Relaxed structures from a DFT study of the gas-phase silylation ScBr3 + SiH4 → Sc(SiH3)Br2 + HBr

They can include metastable forms and fragments. Learned potentials proposed many of the starting structures.

The reactants' complex (3 Br, 4 H, 1 Sc and 1 Si atoms, singlet), relaxed in ωB97X-D3(BJ):
9
pbc="F F F"
Sc 0.252 -1.096 1.172
Br -2.14 -1.368 1.465
Br 1.42 -2.21 -0.644
Br 1.545 -0.392 3.087
Si -0.235 1.011 -1.078
H -1.034 -0.179 -1.425
H -1.067 2.225 -0.937
H 0.933 1.21 -1.956
H 0.326 0.8 0.316
